Relaxed structures from a DFT study of the etch step (*Ge)2(*SiH)GeH + Cl2(g) → (*Ge)2GeHCl + *SiHCl (Cl2 breaking the Ge-Si dimer bond) on Si0.5Ge0.5(100)-(2×1), with one H on each dimer atom

They can include metastable forms and reference structures, such as a clean host or a free molecule. Learned potentials proposed many of the starting structures, and made any amorphous part.

A slab (Cl2Ge28H24Si28), relaxed in r2SCAN+rVV10 with the first 32 atoms held:
82
Lattice="11.0667 0 0 0 11.0667 0 0 0 27.5" pbc="T T F"
H 3.598 0.842 6.015
H 9.121 0.841 6.005
H 4.704 1.916 6.021
H 10.257 1.954 6.036
H 0.807 3.582 6.037
H 6.372 3.599 6.017
H 1.93 4.685 6.029
H 7.483 4.721 6.046
H 9.133 6.326 6.044
H 3.584 6.371 6
H 4.724 7.489 6.036
H 10.237 7.505 6.044
H 0.831 9.102 6.049
H 6.342 9.119 6.042
H 1.928 10.234 6.017
H 7.467 10.225 6.018
Ge 2.767 0 6.959
Ge 8.3 0 6.959
Si 0 2.767 6.959
Ge 5.533 2.767 6.959
Ge 2.767 5.533 6.959
Si 8.3 5.533 6.959
Si 0 8.3 6.959
Si 5.533 8.3 6.959
Si 1.383 1.383 8.343
Ge 6.917 1.383 8.343
Si 4.15 4.15 8.343
Ge 9.683 4.15 8.343
Si 1.383 6.917 8.343
Si 6.917 6.917 8.343
Ge 4.15 9.683 8.343
Ge 9.683 9.683 8.343
Si 2.724 2.806 9.675
Si 0.048 5.513 9.703
Ge 5.535 5.534 9.72
Ge 2.755 8.278 9.741
Si 8.258 8.303 9.689
Si 5.55 11.045 9.714
Ge 11.063 0.047 9.759
Ge 8.333 2.742 9.786
Ge 4.118 1.381 10.982
Ge 9.66 6.897 10.989
Si 1.364 4.127 11.134
Si 6.934 4.163 11.06
Si 1.397 9.704 11.053
Si 9.715 1.4 11.229
Ge 4.167 6.921 11.22
Ge 6.907 9.666 11.172
Ge 5.538 2.769 12.357
Si 8.277 5.542 12.366
Ge 11.056 8.322 12.357
Si 2.769 11.057 12.355
Si 0.033 2.764 12.584
Ge 2.733 5.491 12.605
Si 5.539 8.307 12.646
Ge 8.337 11.065 12.637
Si 1.461 1.289 13.822
Si 4.082 9.779 13.839
Ge 6.829 1.445 13.939
Ge 4.228 4.073 13.928
Ge 9.627 4.235 13.86
Si 6.982 6.833 13.859
Ge 1.296 6.987 13.916
Si 9.794 9.623 13.903
Si 4.993 0.462 15.112
Ge 3.26 2.185 15.139
Si 6.046 5.07 15.121
Si 10.545 6.044 15.128
Ge 8.824 7.776 15.093
Ge 2.27 8.873 15.122
Si 0.519 10.592 15.074
Ge 7.77 3.329 15.178
H 5.34 0.052 16.503
H 5.641 5.462 16.499
H 10.892 5.663 16.526
H 8.423 8.179 16.541
H 0.166 11 16.465
H 2.834 2.534 16.573
H 8.178 2.982 16.617
H 2.666 8.527 16.566
Cl 8.071 6.43 17.972
Cl 7.585 4.956 19.28

A slab (Cl2Ge28H24Si28), relaxed in r2SCAN+rVV10 with the first 32 atoms held:
82
Lattice="11.0667 0 0 0 11.0667 0 0 0 27.5" pbc="T T F"
H 3.598 0.842 6.015
H 9.121 0.841 6.006
H 4.704 1.916 6.021
H 10.257 1.954 6.036
H 0.807 3.582 6.037
H 6.372 3.599 6.017
H 1.93 4.685 6.029
H 7.483 4.721 6.046
H 9.133 6.326 6.044
H 3.584 6.371 6
H 4.724 7.488 6.036
H 10.237 7.505 6.044
H 0.831 9.102 6.049
H 6.342 9.119 6.042
H 1.928 10.234 6.017
H 7.467 10.225 6.018
Ge 2.767 0 6.959
Ge 8.3 0 6.959
Si 0 2.767 6.959
Ge 5.533 2.767 6.959
Ge 2.767 5.533 6.959
Si 8.3 5.533 6.959
Si 0 8.3 6.959
Si 5.533 8.3 6.959
Si 1.383 1.383 8.343
Ge 6.917 1.383 8.343
Si 4.15 4.15 8.343
Ge 9.683 4.15 8.343
Si 1.383 6.917 8.343
Si 6.917 6.917 8.343
Ge 4.15 9.683 8.343
Ge 9.683 9.683 8.343
Si 5.543 -0.001 9.709
Si 2.748 2.797 9.674
Si 0.032 5.518 9.701
Ge 5.528 5.538 9.727
Ge 2.75 8.282 9.74
Si 8.268 8.278 9.687
Ge 11.061 0.049 9.764
Ge 8.336 2.737 9.79
Ge 4.153 1.411 11.033
Ge 9.642 6.868 11.036
Si 1.37 4.126 11.081
Si 6.936 4.164 11.061
Si 1.395 9.706 11.056
Ge 6.904 9.663 11.108
Si 9.712 1.4 11.242
Ge 4.152 6.927 11.224
Si 2.774 0 12.356
Ge 5.583 2.823 12.444
Si 8.233 5.501 12.433
Ge 11.049 8.321 12.361
Si 0.072 2.786 12.547
Ge 2.688 5.483 12.578
Si 5.541 8.352 12.597
Ge 8.314 11.016 12.596
Si 1.463 1.294 13.814
Si 6.958 6.905 13.836
Si 4.079 9.784 13.833
Ge 4.17 4.103 13.945
Ge 9.694 4.241 13.875
Ge 1.278 6.984 13.922
Si 9.776 9.604 13.899
Ge 6.824 1.367 13.955
H 9.756 1.327 14.995
Si 4.968 0.453 15.146
Ge 8.671 2.421 15.143
Ge 8.787 7.799 15.134
Ge 2.261 8.876 15.109
Si 0.509 10.592 15.056
Ge 3.244 2.19 15.163
Si 5.414 5.735 15.166
Si 10.523 6.073 15.168
H 4.437 6.73 15.695
H 5.319 0.032 16.531
H 0.18 10.986 16.456
H 2.807 2.533 16.594
H 10.869 5.681 16.563
H 8.365 8.184 16.558
H 2.665 8.532 16.551
Cl 6.34 4.889 16.805
Cl 8.638 2.577 17.312
